Relaxed structures from a DFT study of gaseous ZrH; name: zirconium monohydride

They can include metastable forms and fragments. An ion may have rearranged or come apart. Learned potentials proposed many of the starting structures.

The neutral form of ZrH (1 H and 1 Zr atoms, quartet), relaxed in ωB97X-D3(BJ):
2
pbc="F F F"
Zr 0.505 0.779 0.137
H -0.505 -0.779 -0.137

The cation of ZrH (1 H and 1 Zr atoms, charge +1, triplet), relaxed in ωB97X-D3(BJ):
2
pbc="F F F"
Zr 0.49 0.749 0.148
H -0.49 -0.749 -0.148

The anion of ZrH (1 H and 1 Zr atoms, charge -1, triplet), relaxed in ωB97X-D3(BJ):
2
pbc="F F F"
Zr 0.505 0.825 0.146
H -0.505 -0.825 -0.146
